Relaxed structures: Pm-3m KZnF3(100) on I-4 Hg2GeSe4(001)

4 cells of KZnF3(100) on 2 of Hg2GeSe4(001), with [011] along [010]; the film is strained by +0.4% and +0.4% in the plane and −0.1% along its normal. The learned potential PET-MAD placed the film on the substrate, for up to three pairs of terminations. DFT then relaxed up to 6 Å on each side of the interface, with the rest of the substrate held and the rest of the film rigid, and the same atoms of each slab alone.

The interface (60 F, 8 Ge, 16 Hg, 20 K, 32 Se and 20 Zn atoms), relaxed in r2SCAN+rVV10:
156
Lattice="0 5.7278 0 -11.4556 0 0 0 0 56" pbc="T T F"
Hg -2.869 0 7.479
Se -10.265 1.366 7.604
Se -6.923 4.375 7.6
Se -4.727 1.613 7.729
Se -1.006 4.122 7.732
Hg -8.589 2.868 8.962
Ge -11.277 0.021 9.168
Ge -5.908 5.713 9.166
Hg -2.868 2.866 9.47
Se -1.426 1.017 10.686
Se -7.272 1.161 10.688
Se -9.914 4.573 10.687
Se -4.305 4.714 10.684
Hg -5.728 2.864 12.02
Hg 0 2.864 12.02
Se -9.679 1.368 13.359
Se -3.952 1.368 13.359
Se -7.504 4.359 13.359
Se -1.776 4.359 13.359
Hg -5.728 0 14.853
Hg 0 0 14.853
Ge -8.592 2.864 14.853
Ge -2.864 2.864 14.853
Se -7.096 1.776 16.347
Se -1.368 1.776 16.347
Se -10.087 3.952 16.347
Se -4.359 3.952 16.347
Hg -8.592 0 17.686
Hg -2.864 0 17.686
Se -10.368 1.496 19.025
Se -4.64 1.496 19.025
Se -6.815 4.232 19.025
Se -1.088 4.232 19.025
Ge -5.728 0 20.519
Ge 0 0 20.519
Hg -8.592 2.864 20.519
Hg -2.864 2.864 20.519
Se -7.223 1.088 22.012
Se -1.496 1.088 22.012
Se -9.96 4.64 22.012
Se -4.232 4.64 22.012
Hg -11.453 2.866 23.344
Hg -5.729 2.862 23.344
Se -9.697 1.332 24.678
Se -3.905 1.436 24.666
Se -1.828 4.287 24.666
Se -7.494 4.391 24.676
Hg -0.262 0.092 26.088
Ge -8.594 2.861 26.109
Hg -5.478 5.632 26.083
Ge -2.868 2.862 26.318
Se -6.968 1.844 27.588
Se -10.219 3.882 27.588
Se -1.368 1.749 27.718
Se -4.363 3.982 27.716
Hg -8.592 5.725 27.956
F -5.779 0.033 30.231
F -11.429 5.673 30.232
Zn -1.472 1.394 30.392
F -8.602 2.853 30.422
Zn -4.279 4.312 30.393
F -8.604 5.717 30.392
Zn -7.114 1.496 30.463
F -0.01 2.787 30.506
F -5.739 2.919 30.506
F -2.875 2.853 30.508
Zn -10.092 4.211 30.461
F -2.876 5.718 30.455
F -1.399 1.335 32.405
K -10.049 1.396 32.397
F -7.172 1.377 32.422
K -4.285 1.434 32.377
F -10.034 4.328 32.422
K -7.158 4.31 32.397
K -1.466 4.271 32.376
F -4.353 4.371 32.405
Zn -7.17 1.422 34.432
Zn -1.443 1.413 34.413
F -0.01 2.846 34.405
F -8.604 2.853 34.401
F -5.741 2.858 34.405
F -2.876 2.853 34.38
Zn -10.038 4.282 34.431
Zn -4.31 4.292 34.413
F -8.605 5.717 34.429
F -5.744 5.722 34.444
F -2.877 5.717 34.434
F -0.01 5.709 34.444
K -10.036 1.42 36.427
F -7.172 1.42 36.427
K -4.308 1.42 36.427
F -1.444 1.42 36.427
F -10.036 4.284 36.427
K -7.172 4.284 36.427
F -4.308 4.284 36.427
K -1.444 4.284 36.427
Zn -7.172 1.42 38.443
Zn -1.444 1.42 38.443
F -8.604 2.852 38.443
F -5.74 2.852 38.443
F -2.876 2.852 38.443
F -0.013 2.852 38.443
Zn -10.036 4.284 38.443
Zn -4.308 4.284 38.443
F -8.604 5.716 38.443
F -5.74 5.716 38.443
F -2.876 5.716 38.443
F -0.013 5.716 38.443
K -10.036 1.42 40.459
F -7.172 1.42 40.459
K -4.308 1.42 40.459
F -1.444 1.42 40.459
F -10.036 4.284 40.459
K -7.172 4.284 40.459
F -4.308 4.284 40.459
K -1.444 4.284 40.459
Zn -7.172 1.42 42.475
Zn -1.444 1.42 42.475
F -8.604 2.852 42.475
F -5.74 2.852 42.475
F -2.876 2.852 42.475
F -0.013 2.852 42.475
Zn -10.036 4.284 42.475
Zn -4.308 4.284 42.475
F -8.604 5.716 42.475
F -5.74 5.716 42.475
F -2.876 5.716 42.475
F -0.013 5.716 42.475
K -10.038 1.418 44.449
K -4.31 1.418 44.449
K -7.174 4.282 44.449
K -1.446 4.282 44.449
F -7.173 1.421 44.488
F -1.445 1.421 44.488
F -10.037 4.285 44.488
F -4.309 4.285 44.488
Zn -7.174 1.421 46.513
Zn -1.446 1.421 46.513
F -8.605 2.854 46.463
F -5.739 2.853 46.462
F -2.877 2.854 46.463
F -0.011 2.853 46.462
Zn -10.038 4.285 46.513
Zn -4.31 4.285 46.513
F -8.603 5.717 46.462
F -5.741 5.718 46.463
F -2.875 5.717 46.462
F -0.014 5.718 46.463
K -10.036 1.423 48.322
K -4.309 1.423 48.322
K -7.173 4.287 48.322
K -1.445 4.287 48.322
F -7.176 1.422 48.496
F -1.449 1.422 48.496
F -10.04 4.286 48.496
F -4.312 4.286 48.496

The strained slab of Pm-3m KZnF3(100) alone (60 F, 20 K and 20 Zn atoms), relaxed in r2SCAN+rVV10:
100
Lattice="0 5.7278 0 -11.4556 0 0 0 0 32" pbc="T T F"
F -8.607 2.849 6.934
F -5.742 2.85 6.934
F -2.878 2.85 6.933
F -0.015 2.849 6.933
F -8.607 5.713 6.933
F -5.742 5.714 6.933
F -2.879 5.714 6.933
F -0.015 5.713 6.934
Zn -7.174 1.417 7.012
Zn -1.447 1.417 7.012
Zn -10.038 4.281 7.012
Zn -4.31 4.282 7.012
K -10.039 1.417 8.92
K -4.312 1.419 8.921
K -7.173 4.28 8.926
K -1.444 4.281 8.925
F -7.174 1.417 8.986
F -1.446 1.417 8.985
F -10.038 4.281 8.986
F -4.311 4.281 8.986
Zn -7.174 1.417 10.997
Zn -1.446 1.417 10.997
F -5.74 2.847 10.982
F -0.012 2.847 10.982
F -8.603 2.851 10.982
F -2.876 2.851 10.982
Zn -10.037 4.28 10.997
Zn -4.309 4.281 10.997
F -8.607 5.714 10.982
F -5.744 5.71 10.983
F -2.879 5.714 10.982
F -0.016 5.71 10.982
K -10.037 1.416 12.997
F -7.173 1.416 12.997
K -4.309 1.416 12.997
F -1.445 1.416 12.997
F -10.037 4.28 12.997
K -7.173 4.28 12.997
F -4.309 4.28 12.997
K -1.445 4.28 12.997
Zn -7.173 1.416 15.014
Zn -1.445 1.416 15.014
F -8.605 2.848 15.014
F -5.741 2.848 15.014
F -2.877 2.848 15.014
F -0.013 2.848 15.014
Zn -10.037 4.28 15.014
Zn -4.309 4.28 15.014
F -8.605 5.712 15.014
F -5.741 5.712 15.014
F -2.877 5.712 15.014
F -0.013 5.712 15.014
K -10.037 1.416 17.029
F -7.173 1.416 17.029
K -4.309 1.416 17.029
F -1.445 1.416 17.029
F -10.037 4.28 17.029
K -7.173 4.28 17.029
F -4.309 4.28 17.029
K -1.445 4.28 17.029
Zn -7.173 1.416 19.046
Zn -1.445 1.416 19.046
F -8.605 2.848 19.046
F -5.741 2.848 19.046
F -2.877 2.848 19.046
F -0.013 2.848 19.046
Zn -10.037 4.28 19.046
Zn -4.309 4.28 19.046
F -8.605 5.712 19.046
F -5.741 5.712 19.046
F -2.877 5.712 19.046
F -0.013 5.712 19.046
K -10.038 1.414 21.019
K -4.311 1.414 21.019
K -7.174 4.278 21.019
K -1.447 4.278 21.019
F -7.174 1.417 21.058
F -1.446 1.417 21.058
F -10.038 4.28 21.058
F -4.31 4.28 21.058
F -8.606 2.85 23.033
F -5.74 2.849 23.032
F -2.878 2.85 23.033
F -0.012 2.849 23.032
F -8.604 5.713 23.032
F -5.742 5.714 23.033
F -2.876 5.713 23.032
F -0.014 5.714 23.033
Zn -7.174 1.417 23.083
Zn -1.447 1.417 23.083
Zn -10.038 4.281 23.083
Zn -4.311 4.281 23.083
K -10.037 1.419 24.892
K -4.309 1.419 24.892
K -7.173 4.283 24.892
K -1.445 4.283 24.892
F -7.177 1.418 25.066
F -1.449 1.418 25.066
F -10.041 4.282 25.066
F -4.313 4.282 25.066

The interface (60 F, 8 Ge, 16 Hg, 20 K, 32 Se and 20 Zn atoms), relaxed in r2SCAN+rVV10:
156
Lattice="0 5.7278 0 -11.4556 0 0 0 0 56" pbc="T T F"
Hg -2.869 0 7.337
Se -10.265 1.366 7.462
Se -6.923 4.375 7.458
Se -4.727 1.613 7.587
Se -1.006 4.122 7.59
Hg -8.589 2.868 8.82
Ge -11.277 0.021 9.026
Ge -5.908 5.713 9.024
Hg -2.868 2.866 9.328
Se -1.426 1.017 10.544
Se -7.272 1.161 10.546
Se -9.914 4.573 10.544
Se -4.305 4.714 10.542
Hg -5.728 2.864 11.878
Hg 0 2.864 11.878
Se -9.679 1.368 13.217
Se -3.952 1.368 13.217
Se -7.504 4.359 13.217
Se -1.776 4.359 13.217
Hg -5.728 0 14.711
Hg 0 0 14.711
Ge -8.592 2.864 14.711
Ge -2.864 2.864 14.711
Se -7.096 1.776 16.205
Se -1.368 1.776 16.205
Se -10.087 3.952 16.205
Se -4.359 3.952 16.205
Hg -8.592 0 17.544
Hg -2.864 0 17.544
Se -10.368 1.496 18.883
Se -4.64 1.496 18.883
Se -6.815 4.232 18.883
Se -1.088 4.232 18.883
Ge -5.728 0 20.377
Ge 0 0 20.377
Hg -8.592 2.864 20.377
Hg -2.864 2.864 20.377
Se -7.223 1.088 21.87
Se -1.496 1.088 21.87
Se -9.96 4.64 21.87
Se -4.232 4.64 21.87
Hg -11.432 2.846 23.197
Hg -5.742 2.873 23.192
Se -3.925 1.427 24.495
Se -1.796 4.289 24.498
Se -9.688 1.317 24.561
Se -7.482 4.393 24.57
Hg -0.262 0.098 25.966
Ge -8.58 2.845 25.982
Hg -5.425 5.581 25.955
Ge -2.851 2.85 26.117
Se -6.981 1.858 27.506
Se -10.173 3.849 27.504
Se -1.445 1.718 27.59
Se -4.241 3.992 27.601
Hg -8.556 5.699 27.938
F -8.445 5.542 30.426
F -11.312 2.636 30.549
F -5.582 2.631 30.55
F -2.719 5.524 30.591
K -8.458 2.678 30.681
K -2.741 2.658 30.656
K -11.44 5.523 30.675
K -5.473 5.528 30.668
F -9.867 1.214 32.525
F -7.036 1.215 32.529
Zn -11.312 2.654 32.509
Zn -5.592 2.655 32.51
F -9.872 4.108 32.512
F -7.032 4.106 32.509
Zn -8.451 5.525 32.496
Zn -2.724 5.519 32.545
F -4.163 1.223 32.603
F -1.284 1.223 32.603
F -4.165 4.086 32.591
F -1.285 4.083 32.591
F -11.273 2.659 34.533
F -5.627 2.66 34.533
F -8.45 5.514 34.533
K -8.45 2.656 34.556
K -2.723 2.655 34.556
K -11.307 5.518 34.557
K -5.593 5.518 34.557
F -2.722 5.513 34.552
F -9.882 1.223 36.543
F -7.018 1.223 36.543
F -4.154 1.223 36.543
F -1.29 1.223 36.543
Zn -11.314 2.655 36.543
Zn -5.586 2.655 36.543
F -9.882 4.087 36.543
F -7.018 4.087 36.543
F -4.154 4.087 36.543
F -1.29 4.087 36.543
Zn -8.45 5.518 36.543
Zn -2.722 5.518 36.543
F -11.314 2.655 38.559
K -8.45 2.655 38.559
F -5.586 2.655 38.559
K -2.722 2.655 38.559
K -11.314 5.518 38.559
F -8.45 5.518 38.559
K -5.586 5.518 38.559
F -2.722 5.518 38.559
F -9.882 1.223 40.575
F -7.018 1.223 40.575
F -4.154 1.223 40.575
F -1.29 1.223 40.575
Zn -11.314 2.655 40.575
Zn -5.586 2.655 40.575
F -9.882 4.087 40.575
F -7.018 4.087 40.575
F -4.154 4.087 40.575
F -1.29 4.087 40.575
Zn -8.45 5.518 40.575
Zn -2.722 5.518 40.575
F -11.314 2.655 42.591
K -8.45 2.655 42.591
F -5.586 2.655 42.591
K -2.722 2.655 42.591
K -11.314 5.518 42.591
F -8.45 5.518 42.591
K -5.586 5.518 42.591
F -2.722 5.518 42.591
F -9.883 1.224 44.599
F -7.019 1.223 44.599
F -4.155 1.224 44.599
F -1.291 1.223 44.599
Zn -11.316 2.655 44.595
Zn -5.588 2.655 44.595
F -9.883 4.087 44.599
F -7.019 4.088 44.599
F -4.155 4.087 44.599
F -1.291 4.088 44.599
Zn -8.452 5.519 44.595
Zn -2.724 5.519 44.595
F -11.315 2.655 46.604
F -5.587 2.655 46.604
F -8.451 5.519 46.604
F -2.723 5.519 46.604
K -8.453 2.657 46.673
K -2.725 2.657 46.673
K -11.316 5.521 46.673
K -5.589 5.521 46.673
Zn -11.318 2.656 48.588
Zn -5.59 2.656 48.588
Zn -8.454 5.52 48.588
Zn -2.726 5.52 48.588
F -9.884 1.228 48.652
F -7.023 1.224 48.651
F -4.156 1.228 48.652
F -1.295 1.224 48.651
F -9.887 4.088 48.651
F -7.02 4.092 48.652
F -4.159 4.088 48.651
F -1.292 4.092 48.652

The strained slab of Pm-3m KZnF3(100) alone (60 F, 20 K and 20 Zn atoms), relaxed in r2SCAN+rVV10:
100
Lattice="0 5.7278 0 -11.4556 0 0 0 0 32" pbc="T T F"
F -11.31 2.647 6.934
F -5.582 2.647 6.934
F -8.446 5.511 6.934
F -2.718 5.511 6.934
K -8.444 2.648 7.108
K -2.716 2.648 7.108
K -11.308 5.512 7.108
K -5.58 5.512 7.108
Zn -11.309 2.646 8.919
Zn -5.581 2.646 8.919
Zn -8.445 5.51 8.919
Zn -2.717 5.51 8.919
F -9.876 1.216 8.966
F -7.011 1.214 8.967
F -4.149 1.216 8.966
F -1.283 1.214 8.967
F -9.875 4.077 8.967
F -7.012 4.079 8.966
F -4.147 4.077 8.967
F -1.285 4.079 8.966
F -11.308 2.646 10.945
F -5.58 2.646 10.945
F -8.444 5.51 10.945
F -2.716 5.51 10.945
K -8.443 2.646 10.982
K -2.715 2.646 10.982
K -11.307 5.51 10.982
K -5.579 5.51 10.982
F -9.875 1.214 12.956
F -7.011 1.214 12.956
F -4.147 1.214 12.956
F -1.283 1.214 12.956
Zn -11.307 2.646 12.956
Zn -5.579 2.646 12.956
F -9.875 4.078 12.956
F -7.011 4.078 12.956
F -4.147 4.078 12.956
F -1.283 4.078 12.956
Zn -8.443 5.51 12.956
Zn -2.715 5.51 12.956
F -11.307 2.646 14.972
K -8.443 2.646 14.972
F -5.579 2.646 14.972
K -2.715 2.646 14.972
K -11.307 5.51 14.972
F -8.443 5.51 14.972
K -5.579 5.51 14.972
F -2.715 5.51 14.972
F -9.875 1.214 16.988
F -7.011 1.214 16.988
F -4.147 1.214 16.988
F -1.283 1.214 16.988
Zn -11.307 2.646 16.988
Zn -5.579 2.646 16.988
F -9.875 4.078 16.988
F -7.011 4.078 16.988
F -4.147 4.078 16.988
F -1.283 4.078 16.988
Zn -8.443 5.51 16.988
Zn -2.715 5.51 16.988
F -11.307 2.646 19.004
K -8.443 2.646 19.004
F -5.579 2.646 19.004
K -2.715 2.646 19.004
K -11.307 5.51 19.004
F -8.443 5.51 19.004
K -5.579 5.51 19.004
F -2.715 5.51 19.004
F -9.876 1.215 21.012
F -7.012 1.214 21.012
F -4.149 1.215 21.012
F -1.284 1.214 21.012
Zn -11.309 2.646 21.008
Zn -5.581 2.646 21.008
F -9.876 4.078 21.012
F -7.013 4.079 21.012
F -4.148 4.078 21.012
F -1.285 4.079 21.012
Zn -8.445 5.51 21.008
Zn -2.717 5.51 21.008
F -11.308 2.647 23.017
F -5.58 2.647 23.017
F -8.444 5.51 23.017
F -2.717 5.51 23.017
K -8.446 2.648 23.086
K -2.718 2.648 23.086
K -11.31 5.512 23.086
K -5.582 5.512 23.086
Zn -11.311 2.648 25.001
Zn -5.584 2.648 25.001
Zn -8.447 5.512 25.001
Zn -2.72 5.512 25.001
F -9.877 1.22 25.066
F -7.016 1.215 25.065
F -4.149 1.22 25.066
F -1.288 1.215 25.065
F -9.88 4.079 25.065
F -7.013 4.083 25.066
F -4.152 4.079 25.065
F -1.285 4.083 25.066
